Relaxed structures from a DFT study of the bcc Mo(110) / 7.1 N atoms per nm² / bcc Mo(110) junction

They can include metastable forms and reference structures, such as a clean host or a free molecule. Learned potentials proposed many of the starting structures, and made any amorphous part.

The stack (80 Mo and 4 N atoms), relaxed in r2SCAN under constraints:
84
Lattice="7.7178 0 0 2.5726 7.2764 0 0 0 34" pbc="T T F"
Mo 3.859 0 6.5
Mo 1.286 0.91 6.5
Mo 6.431 1.819 6.5
Mo 3.859 2.729 6.5
Mo 1.286 3.638 6.5
Mo 6.431 4.548 6.5
Mo 3.859 5.457 6.5
Mo 9.004 6.367 6.5
Mo 0 0 8.728
Mo 5.145 0.91 8.728
Mo 2.573 1.819 8.728
Mo 7.718 2.729 8.728
Mo 5.145 3.638 8.728
Mo 2.573 4.548 8.728
Mo 7.718 5.457 8.728
Mo 5.145 6.367 8.728
Mo 6.422 1.811 10.946
Mo 1.292 3.635 10.944
Mo 3.866 5.464 10.947
Mo 1.288 0.904 10.958
Mo 3.863 2.729 10.965
Mo 6.421 4.554 10.958
Mo 9.003 6.367 10.962
Mo 6.434 7.268 10.953
Mo 7.691 2.736 13.141
Mo 5.138 0.897 13.223
Mo 2.615 1.767 13.164
Mo 5.117 3.645 13.185
Mo 2.606 4.566 13.181
Mo 7.705 5.473 13.159
Mo 5.15 6.351 13.239
Mo 2.588 7.272 13.199
Mo 1.365 3.594 15.125
Mo 1.207 0.964 15.39
Mo 6.343 1.927 15.353
Mo 3.835 2.655 15.549
Mo 6.442 4.474 15.507
Mo 9.053 6.443 15.531
Mo 6.386 7.234 15.519
Mo 3.962 5.382 15.585
N 8.221 4.846 16.324
N 7.246 0.707 16.728
N 1.998 2.533 16.794
N 4.674 7.01 16.762
Mo 5.492 0.546 17.962
Mo 7.953 2.335 17.983
Mo 5.378 3.241 17.978
Mo 2.827 4.025 18.022
Mo 2.935 1.251 18.106
Mo 2.951 6.728 18.12
Mo 7.976 5.077 18.211
Mo 5.494 5.818 18.179
Mo 1.59 0.452 20.289
Mo 6.744 1.356 20.258
Mo 4.165 2.26 20.275
Mo 1.594 3.162 20.293
Mo 6.736 4.049 20.34
Mo 4.175 4.961 20.328
Mo 9.324 5.911 20.314
Mo 6.751 6.818 20.345
Mo 5.46 0.434 22.535
Mo 2.887 1.345 22.537
Mo 8.03 2.247 22.534
Mo 5.462 3.15 22.535
Mo 2.883 4.067 22.539
Mo 8.034 4.975 22.54
Mo 5.456 5.887 22.537
Mo 2.888 6.799 22.539
Mo 1.601 0.428 24.763
Mo 6.746 1.338 24.763
Mo 4.174 2.247 24.763
Mo 1.601 3.157 24.763
Mo 6.746 4.066 24.763
Mo 4.174 4.976 24.763
Mo 9.319 5.885 24.763
Mo 6.746 6.795 24.763
Mo 5.46 0.428 26.991
Mo 2.887 1.338 26.991
Mo 8.033 2.247 26.991
Mo 5.46 3.157 26.991
Mo 2.887 4.066 26.991
Mo 8.033 4.976 26.991
Mo 5.46 5.885 26.991
Mo 2.887 6.795 26.991

The stack (79 Mo and 4 N atoms), relaxed in r2SCAN under constraints:
83
Lattice="7.7178 0 0 2.5726 7.2764 0 0 0 34" pbc="T T F"
Mo 3.859 0 6.5
Mo 1.286 0.91 6.5
Mo 6.431 1.819 6.5
Mo 3.859 2.729 6.5
Mo 1.286 3.638 6.5
Mo 6.431 4.548 6.5
Mo 3.859 5.457 6.5
Mo 9.004 6.367 6.5
Mo 0 0 8.728
Mo 5.145 0.91 8.728
Mo 2.573 1.819 8.728
Mo 7.718 2.729 8.728
Mo 5.145 3.638 8.728
Mo 2.573 4.548 8.728
Mo 7.718 5.457 8.728
Mo 5.145 6.367 8.728
Mo 9 3.644 10.949
Mo 1.28 0.911 10.952
Mo 6.439 1.816 10.958
Mo 3.862 2.729 10.957
Mo 6.435 4.552 10.955
Mo 3.868 5.465 10.955
Mo 9.003 6.371 10.964
Mo 6.444 7.273 10.953
Mo 2.569 1.802 13.127
Mo 7.699 0.021 13.212
Mo 5.162 0.904 13.191
Mo 7.698 2.743 13.22
Mo 5.172 3.636 13.163
Mo 2.555 4.567 13.182
Mo 7.711 5.479 13.212
Mo 5.132 6.374 13.199
Mo 3.879 2.651 15.264
Mo 1.36 3.604 15.314
Mo 3.9 5.391 15.343
Mo 3.753 0.078 15.453
Mo 1.193 0.927 15.462
Mo 6.5 4.684 15.495
Mo 8.924 6.533 15.547
Mo 6.38 1.988 15.589
N 8.27 4.85 16.643
N 3.1 3.842 16.69
N 2.996 6.634 16.71
Mo 4.93 3.876 17.739
Mo 4.691 1.092 17.794
Mo 2.373 2.203 17.796
N 6.328 2.396 17.812
Mo 4.764 6.688 17.863
Mo 7.483 0.791 17.991
Mo 2.168 5.112 17.997
Mo 7.258 5.833 18.04
Mo 6.119 2.342 20.021
Mo 3.541 0.477 20.141
Mo 1.019 1.391 20.143
Mo 3.535 3.191 20.1
Mo 8.701 4.092 20.137
Mo 3.548 5.931 20.125
Mo 8.67 6.862 20.13
Mo 6.098 5.023 20.172
Mo 7.387 0.48 22.344
Mo 4.821 1.391 22.336
Mo 7.386 3.19 22.341
Mo 4.82 4.104 22.344
Mo 2.235 5.015 22.336
Mo 2.26 2.291 22.365
Mo 7.396 5.938 22.36
Mo 4.815 6.839 22.363
Mo 3.537 0.473 24.577
Mo 0.964 1.383 24.577
Mo 6.109 2.292 24.577
Mo 3.537 3.202 24.577
Mo 8.682 4.111 24.577
Mo 6.109 5.021 24.577
Mo 3.537 5.931 24.577
Mo 8.682 6.84 24.577
Mo 7.396 0.473 26.804
Mo 4.823 1.383 26.804
Mo 2.25 2.292 26.804
Mo 7.396 3.202 26.804
Mo 4.823 4.111 26.804
Mo 2.25 5.021 26.804
Mo 7.396 5.931 26.804
Mo 4.823 6.84 26.804

One of the parted halves (40 Mo and 2 N atoms), relaxed in r2SCAN with the first 16 atoms held:
42
Lattice="7.7178 0 0 2.5726 7.2764 0 0 0 34" pbc="T T F"
Mo 3.859 0 6.5
Mo 1.286 0.91 6.5
Mo 6.431 1.819 6.5
Mo 3.859 2.729 6.5
Mo 1.286 3.638 6.5
Mo 6.431 4.548 6.5
Mo 3.859 5.457 6.5
Mo 9.004 6.367 6.5
Mo 0 0 8.728
Mo 5.145 0.91 8.728
Mo 2.573 1.819 8.728
Mo 7.718 2.729 8.728
Mo 5.145 3.638 8.728
Mo 2.573 4.548 8.728
Mo 7.718 5.457 8.728
Mo 5.145 6.367 8.728
Mo 1.287 3.639 10.939
Mo 6.428 7.275 10.939
Mo 1.287 0.91 10.95
Mo 6.435 1.812 10.962
Mo 3.859 2.727 10.961
Mo 6.435 4.548 10.962
Mo 3.854 5.461 10.968
Mo 9.006 6.366 10.951
Mo 2.543 1.802 13.133
Mo 7.747 5.483 13.132
Mo 7.713 0.012 13.216
Mo 5.129 0.913 13.209
Mo 7.719 2.745 13.213
Mo 5.145 3.642 13.164
Mo 2.582 4.536 13.244
Mo 5.152 6.354 13.24
Mo 6.296 2.002 15.339
Mo 1.313 3.637 15.309
Mo 6.423 7.25 15.31
Mo 1.22 0.844 15.399
Mo 3.687 2.585 15.372
Mo 6.625 4.664 15.369
Mo 9.088 6.421 15.402
Mo 4.024 5.225 15.553
N 5.162 3.616 16.277
N 3.005 6.668 16.446

One of the parted halves (40 Mo and 2 N atoms), relaxed in r2SCAN with the first 16 atoms held:
42
Lattice="7.7178 0 0 2.5726 7.2764 0 0 0 34" pbc="T T F"
Mo 1.71 0.31 24.703
Mo 6.855 1.22 24.703
Mo 4.283 2.129 24.703
Mo 1.71 3.039 24.703
Mo 6.855 3.948 24.703
Mo 4.283 4.858 24.703
Mo 9.428 5.767 24.703
Mo 6.855 6.677 24.703
Mo 5.569 0.31 26.931
Mo 2.996 1.22 26.931
Mo 8.142 2.129 26.931
Mo 5.569 3.039 26.931
Mo 2.996 3.948 26.931
Mo 8.142 4.858 26.931
Mo 5.569 5.767 26.931
Mo 2.996 6.677 26.931
N 7.285 0.613 16.986
N 4.297 4.838 17.155
Mo 3.16 6.445 17.879
Mo 5.652 0.362 18.03
Mo 8.073 2.065 18.032
Mo 2.987 1.194 18.122
Mo 5.435 3.224 18.093
Mo 2.823 3.805 18.06
Mo 8.168 4.857 18.124
Mo 5.761 5.884 18.062
Mo 1.716 0.298 20.191
Mo 6.849 1.231 20.215
Mo 4.266 2.133 20.222
Mo 6.856 3.965 20.219
Mo 9.437 5.756 20.188
Mo 1.68 3.022 20.298
Mo 4.281 4.862 20.268
Mo 6.883 6.703 20.3
Mo 5.571 0.309 22.481
Mo 2.993 1.219 22.492
Mo 8.142 2.13 22.481
Mo 5.573 3.032 22.469
Mo 2.996 3.947 22.47
Mo 8.143 4.859 22.493
Mo 5.571 5.768 22.47
Mo 2.992 6.682 22.464

One of the parted halves (40 Mo and 3 N atoms), relaxed in r2SCAN with the first 16 atoms held:
43
Lattice="7.7178 0 0 2.5726 7.2764 0 0 0 34" pbc="T T F"
Mo 3.859 0 6.5
Mo 1.286 0.91 6.5
Mo 6.431 1.819 6.5
Mo 3.859 2.729 6.5
Mo 1.286 3.638 6.5
Mo 6.431 4.548 6.5
Mo 3.859 5.457 6.5
Mo 9.004 6.367 6.5
Mo 0 0 8.728
Mo 5.145 0.91 8.728
Mo 2.573 1.819 8.728
Mo 7.718 2.729 8.728
Mo 5.145 3.638 8.728
Mo 2.573 4.548 8.728
Mo 7.718 5.457 8.728
Mo 5.145 6.367 8.728
Mo 3.859 2.727 10.947
Mo 9 6.38 10.944
Mo 1.283 0.915 10.959
Mo 6.439 1.818 10.953
Mo 8.996 3.636 10.954
Mo 6.44 4.541 10.953
Mo 3.858 5.458 10.965
Mo 6.431 7.274 10.958
Mo 2.538 4.537 13.115
Mo 5.146 6.356 13.133
Mo 5.171 0.935 13.173
Mo 2.58 1.792 13.239
Mo 7.737 2.739 13.198
Mo 5.155 3.632 13.212
Mo 7.711 5.481 13.224
Mo 2.584 7.274 13.251
Mo 3.806 2.779 15.306
Mo 6.312 4.707 15.317
Mo 3.699 5.325 15.345
Mo 9.077 6.289 15.31
Mo 8.945 3.59 15.384
Mo 4.116 0.156 15.488
Mo 1.465 0.67 15.504
Mo 6.536 1.876 15.566
N 5.195 6.332 16.211
N 4.917 1.601 16.548
N 8.246 2.101 16.462

One of the parted halves (40 Mo and 1 N atoms), relaxed in r2SCAN with the first 16 atoms held:
41
Lattice="7.7178 0 0 2.5726 7.2764 0 0 0 34" pbc="T T F"
Mo 1.71 0.31 24.703
Mo 6.855 1.22 24.703
Mo 4.283 2.129 24.703
Mo 1.71 3.039 24.703
Mo 6.855 3.948 24.703
Mo 4.283 4.858 24.703
Mo 9.428 5.767 24.703
Mo 6.855 6.677 24.703
Mo 5.569 0.31 26.931
Mo 2.996 1.22 26.931
Mo 8.142 2.129 26.931
Mo 5.569 3.039 26.931
Mo 2.996 3.948 26.931
Mo 8.142 4.858 26.931
Mo 5.569 5.767 26.931
Mo 2.996 6.677 26.931
N 4.612 7.116 16.961
Mo 2.957 1.193 18.036
Mo 3.03 6.7 18.036
Mo 5.568 0.308 18.121
Mo 8.079 2.218 18.122
Mo 5.543 3.028 18.1
Mo 3.001 3.946 18.121
Mo 8.153 4.874 18.103
Mo 5.624 5.694 18.051
Mo 1.709 0.312 20.229
Mo 6.85 1.213 20.221
Mo 1.716 3.039 20.222
Mo 6.853 3.951 20.244
Mo 4.27 4.858 20.219
Mo 6.858 6.689 20.22
Mo 4.293 2.145 20.264
Mo 9.41 5.763 20.264
Mo 5.568 0.31 22.484
Mo 2.998 1.225 22.477
Mo 8.144 2.125 22.474
Mo 5.57 3.036 22.468
Mo 2.996 3.948 22.484
Mo 8.145 4.857 22.469
Mo 5.567 5.769 22.473
Mo 2.992 6.676 22.476

One of the parted halves (40 Mo and 1 N atoms), relaxed in r2SCAN with the first 16 atoms held:
41
Lattice="7.7178 0 0 2.5726 7.2764 0 0 0 34" pbc="T T F"
Mo 3.859 0 6.5
Mo 1.286 0.91 6.5
Mo 6.431 1.819 6.5
Mo 3.859 2.729 6.5
Mo 1.286 3.638 6.5
Mo 6.431 4.548 6.5
Mo 3.859 5.457 6.5
Mo 9.004 6.367 6.5
Mo 0 0 8.728
Mo 5.145 0.91 8.728
Mo 2.573 1.819 8.728
Mo 7.718 2.729 8.728
Mo 5.145 3.638 8.728
Mo 2.573 4.548 8.728
Mo 7.718 5.457 8.728
Mo 5.145 6.367 8.728
Mo 3.859 0 10.947
Mo 9.003 3.638 10.947
Mo 1.289 0.909 10.963
Mo 6.43 1.821 10.958
Mo 3.854 2.728 10.956
Mo 6.433 4.553 10.954
Mo 3.861 5.453 10.957
Mo 9.005 6.364 10.963
Mo 7.715 0.004 13.187
Mo 5.133 0.911 13.213
Mo 2.555 1.815 13.167
Mo 7.72 2.742 13.212
Mo 5.144 3.641 13.203
Mo 2.567 4.542 13.211
Mo 7.729 5.474 13.167
Mo 5.151 6.368 13.209
Mo 1.298 0.927 15.328
Mo 1.285 3.637 15.311
Mo 3.797 5.548 15.31
Mo 8.979 6.358 15.332
Mo 6.437 7.275 15.31
Mo 6.486 1.748 15.381
Mo 3.894 2.753 15.395
Mo 6.393 4.522 15.395
N 5.474 3.17 16.471

One of the parted halves (40 Mo and 3 N atoms), relaxed in r2SCAN with the first 16 atoms held:
43
Lattice="7.7178 0 0 2.5726 7.2764 0 0 0 34" pbc="T T F"
Mo 1.71 0.31 24.703
Mo 6.855 1.22 24.703
Mo 4.283 2.129 24.703
Mo 1.71 3.039 24.703
Mo 6.855 3.948 24.703
Mo 4.283 4.858 24.703
Mo 9.428 5.767 24.703
Mo 6.855 6.677 24.703
Mo 5.569 0.31 26.931
Mo 2.996 1.22 26.931
Mo 8.142 2.129 26.931
Mo 5.569 3.039 26.931
Mo 2.996 3.948 26.931
Mo 8.142 4.858 26.931
Mo 5.569 5.767 26.931
Mo 2.996 6.677 26.931
N 4.51 4.166 16.886
N 8.9 3.666 16.971
N 6.806 6.71 17.22
Mo 2.89 3.892 17.868
Mo 7.962 5.096 17.929
Mo 5.31 5.613 17.946
Mo 8.2 2.176 18.048
Mo 5.728 0.442 18.086
Mo 3.117 1.06 18.114
Mo 5.62 2.99 18.126
Mo 2.923 6.755 18.122
Mo 1.717 0.287 20.209
Mo 4.273 2.136 20.22
Mo 1.69 3.028 20.234
Mo 6.848 3.976 20.192
Mo 9.416 5.77 20.181
Mo 6.889 1.23 20.317
Mo 4.256 4.833 20.26
Mo 6.854 6.688 20.298
Mo 5.57 0.309 22.467
Mo 2.988 1.226 22.479
Mo 8.149 2.131 22.478
Mo 5.569 3.04 22.484
Mo 2.989 3.95 22.478
Mo 8.145 4.852 22.472
Mo 5.569 5.77 22.474
Mo 3 6.665 22.487

One of the parted halves (40 Mo and 2 N atoms), relaxed in r2SCAN with the first 16 atoms held:
42
Lattice="7.7178 0 0 2.5726 7.2764 0 0 0 34" pbc="T T F"
Mo 3.859 0 6.5
Mo 1.286 0.91 6.5
Mo 6.431 1.819 6.5
Mo 3.859 2.729 6.5
Mo 1.286 3.638 6.5
Mo 6.431 4.548 6.5
Mo 3.859 5.457 6.5
Mo 9.004 6.367 6.5
Mo 0 0 8.728
Mo 5.145 0.91 8.728
Mo 2.573 1.819 8.728
Mo 7.718 2.729 8.728
Mo 5.145 3.638 8.728
Mo 2.573 4.548 8.728
Mo 7.718 5.457 8.728
Mo 5.145 6.367 8.728
Mo 3.856 2.728 10.94
Mo 9.005 6.368 10.939
Mo 3.861 0 10.962
Mo 1.282 0.914 10.968
Mo 6.433 1.818 10.95
Mo 1.287 3.638 10.95
Mo 6.435 4.541 10.962
Mo 3.859 5.456 10.962
Mo 5.174 0.935 13.131
Mo 2.543 4.53 13.133
Mo 2.579 1.806 13.24
Mo 7.713 2.739 13.216
Mo 5.13 3.641 13.209
Mo 7.719 5.473 13.212
Mo 5.145 6.37 13.164
Mo 2.582 7.264 13.244
Mo 3.851 2.701 15.309
Mo 6.297 4.731 15.339
Mo 9.031 6.364 15.307
Mo 4.053 0.115 15.369
Mo 6.516 1.87 15.402
Mo 8.938 3.571 15.4
Mo 3.687 5.312 15.371
Mo 1.451 0.676 15.552
N 5.161 6.345 16.276
N 8.149 2.121 16.446

One of the parted halves (40 Mo and 2 N atoms), relaxed in r2SCAN with the first 16 atoms held:
42
Lattice="7.7178 0 0 2.5726 7.2764 0 0 0 34" pbc="T T F"
Mo 1.71 0.31 24.703
Mo 6.855 1.22 24.703
Mo 4.283 2.129 24.703
Mo 1.71 3.039 24.703
Mo 6.855 3.948 24.703
Mo 4.283 4.858 24.703
Mo 9.428 5.767 24.703
Mo 6.855 6.677 24.703
Mo 5.569 0.31 26.931
Mo 2.996 1.22 26.931
Mo 8.142 2.129 26.931
Mo 5.569 3.039 26.931
Mo 2.996 3.948 26.931
Mo 8.142 4.858 26.931
Mo 5.569 5.767 26.931
Mo 2.996 6.677 26.931
N 4.712 1.521 16.985
N 9.443 5.745 17.155
Mo 5.734 0.076 17.878
Mo 3.08 1.269 18.029
Mo 5.501 2.972 18.032
Mo 8.134 2.101 18.122
Mo 2.863 4.132 18.093
Mo 7.969 4.712 18.06
Mo 5.596 5.764 18.124
Mo 3.19 6.791 18.062
Mo 6.862 1.206 20.191
Mo 4.277 2.139 20.215
Mo 1.694 3.041 20.222
Mo 4.284 4.873 20.219
Mo 6.864 6.664 20.188
Mo 1.739 0.334 20.3
Mo 6.825 3.93 20.299
Mo 9.427 5.77 20.267
Mo 5.565 0.314 22.463
Mo 2.998 1.218 22.481
Mo 8.139 2.128 22.492
Mo 5.57 3.039 22.481
Mo 3 3.941 22.47
Mo 8.141 4.856 22.47
Mo 5.57 5.768 22.493
Mo 2.999 6.677 22.47

One of the parted halves (40 Mo and 3 N atoms), relaxed in r2SCAN with the first 16 atoms held:
43
Lattice="7.7178 0 0 2.5726 7.2764 0 0 0 34" pbc="T T F"
Mo 3.859 0 6.5
Mo 1.286 0.91 6.5
Mo 6.431 1.819 6.5
Mo 3.859 2.729 6.5
Mo 1.286 3.638 6.5
Mo 6.431 4.548 6.5
Mo 3.859 5.457 6.5
Mo 9.004 6.367 6.5
Mo 0 0 8.728
Mo 5.145 0.91 8.728
Mo 2.573 1.819 8.728
Mo 7.718 2.729 8.728
Mo 5.145 3.638 8.728
Mo 2.573 4.548 8.728
Mo 7.718 5.457 8.728
Mo 5.145 6.367 8.728
Mo 3.848 2.737 10.946
Mo 9.006 6.365 10.946
Mo 3.859 0.001 10.964
Mo 1.283 0.914 10.958
Mo 6.436 1.824 10.955
Mo 1.284 3.632 10.953
Mo 6.435 4.537 10.953
Mo 3.862 5.458 10.957
Mo 5.168 0.939 13.114
Mo 5.155 6.362 13.134
Mo 2.572 1.809 13.248
Mo 7.705 2.713 13.197
Mo 5.127 3.652 13.221
Mo 2.541 4.532 13.173
Mo 7.72 5.448 13.212
Mo 2.597 7.262 13.24
Mo 4.038 0.11 15.346
Mo 3.91 2.635 15.311
Mo 6.321 4.715 15.316
Mo 8.977 6.435 15.305
Mo 6.497 1.859 15.385
Mo 1.454 0.664 15.503
Mo 3.629 5.268 15.486
Mo 8.918 3.561 15.563
N 5.163 6.313 16.211
N 8.134 2.026 16.461
N 2 4.994 16.547

One of the parted halves (40 Mo and 1 N atoms), relaxed in r2SCAN with the first 16 atoms held:
41
Lattice="7.7178 0 0 2.5726 7.2764 0 0 0 34" pbc="T T F"
Mo 1.71 0.31 24.703
Mo 6.855 1.22 24.703
Mo 4.283 2.129 24.703
Mo 1.71 3.039 24.703
Mo 6.855 3.948 24.703
Mo 4.283 4.858 24.703
Mo 9.428 5.767 24.703
Mo 6.855 6.677 24.703
Mo 5.569 0.31 26.931
Mo 2.996 1.22 26.931
Mo 8.142 2.129 26.931
Mo 5.569 3.039 26.931
Mo 2.996 3.948 26.931
Mo 8.142 4.858 26.931
Mo 5.569 5.767 26.931
Mo 2.996 6.677 26.931
N 4.612 4.389 16.961
Mo 3.031 3.972 18.037
Mo 5.53 5.741 18.036
Mo 5.544 0.299 18.1
Mo 3.002 1.219 18.121
Mo 8.153 2.146 18.103
Mo 5.624 2.967 18.05
Mo 8.141 4.857 18.121
Mo 2.934 6.768 18.122
Mo 1.716 0.311 20.222
Mo 6.853 1.223 20.244
Mo 4.27 2.13 20.219
Mo 6.857 3.961 20.22
Mo 4.282 4.861 20.229
Mo 9.422 5.761 20.221
Mo 1.692 3.035 20.265
Mo 6.866 6.693 20.264
Mo 5.57 0.307 22.468
Mo 2.996 1.22 22.484
Mo 8.145 2.128 22.469
Mo 5.567 3.041 22.473
Mo 2.992 3.947 22.476
Mo 8.14 4.858 22.484
Mo 5.571 5.773 22.477
Mo 2.998 6.673 22.474

One of the parted halves (40 Mo and 1 N atoms), relaxed in r2SCAN with the first 16 atoms held:
41
Lattice="7.7178 0 0 2.5726 7.2764 0 0 0 34" pbc="T T F"
Mo 3.859 0 6.5
Mo 1.286 0.91 6.5
Mo 6.431 1.819 6.5
Mo 3.859 2.729 6.5
Mo 1.286 3.638 6.5
Mo 6.431 4.548 6.5
Mo 3.859 5.457 6.5
Mo 9.004 6.367 6.5
Mo 0 0 8.728
Mo 5.145 0.91 8.728
Mo 2.573 1.819 8.728
Mo 7.718 2.729 8.728
Mo 5.145 3.638 8.728
Mo 2.573 4.548 8.728
Mo 7.718 5.457 8.728
Mo 5.145 6.367 8.728
Mo 3.858 2.729 10.948
Mo 9.004 6.367 10.947
Mo 1.285 0.911 10.958
Mo 6.427 1.818 10.956
Mo 1.288 3.644 10.954
Mo 6.433 4.544 10.957
Mo 3.86 5.455 10.963
Mo 6.434 7.275 10.963
Mo 7.705 0.001 13.213
Mo 5.127 0.906 13.167
Mo 2.575 1.832 13.212
Mo 7.717 2.731 13.202
Mo 5.14 3.632 13.211
Mo 2.583 4.565 13.167
Mo 7.724 5.458 13.21
Mo 5.143 6.371 13.187
Mo 3.871 0.017 15.329
Mo 3.857 2.729 15.311
Mo 6.369 4.638 15.311
Mo 3.834 5.447 15.332
Mo 9.009 6.367 15.311
Mo 1.341 0.838 15.38
Mo 6.466 1.843 15.395
Mo 8.965 3.612 15.395
N 8.046 2.261 16.47

One of the parted halves (40 Mo and 3 N atoms), relaxed in r2SCAN with the first 16 atoms held:
43
Lattice="7.7178 0 0 2.5726 7.2764 0 0 0 34" pbc="T T F"
Mo 1.71 0.31 24.703
Mo 6.855 1.22 24.703
Mo 4.283 2.129 24.703
Mo 1.71 3.039 24.703
Mo 6.855 3.948 24.703
Mo 4.283 4.858 24.703
Mo 9.428 5.767 24.703
Mo 6.855 6.677 24.703
Mo 5.569 0.31 26.931
Mo 2.996 1.22 26.931
Mo 8.142 2.129 26.931
Mo 5.569 3.039 26.931
Mo 2.996 3.948 26.931
Mo 8.142 4.858 26.931
Mo 5.569 5.767 26.931
Mo 2.996 6.677 26.931
N 6.277 4.396 16.886
N 4.695 1.426 16.972
N 9.443 5.713 17.222
Mo 5.734 0.065 17.93
Mo 5.481 2.961 17.869
Mo 7.909 4.668 17.946
Mo 3.059 1.26 18.047
Mo 8.191 2.036 18.122
Mo 2.883 4.116 18.115
Mo 5.54 5.836 18.127
Mo 3.173 6.786 18.087
Mo 6.854 1.209 20.184
Mo 4.269 2.112 20.234
Mo 1.691 3.052 20.211
Mo 4.284 4.848 20.22
Mo 6.879 6.662 20.192
Mo 1.732 0.339 20.318
Mo 6.823 3.932 20.259
Mo 9.437 5.762 20.297
Mo 5.565 0.315 22.473
Mo 3.001 1.224 22.477
Mo 8.131 2.137 22.486
Mo 5.567 3.032 22.479
Mo 2.999 3.937 22.478
Mo 8.144 4.858 22.475
Mo 5.571 5.766 22.486
Mo 2.996 6.677 22.469
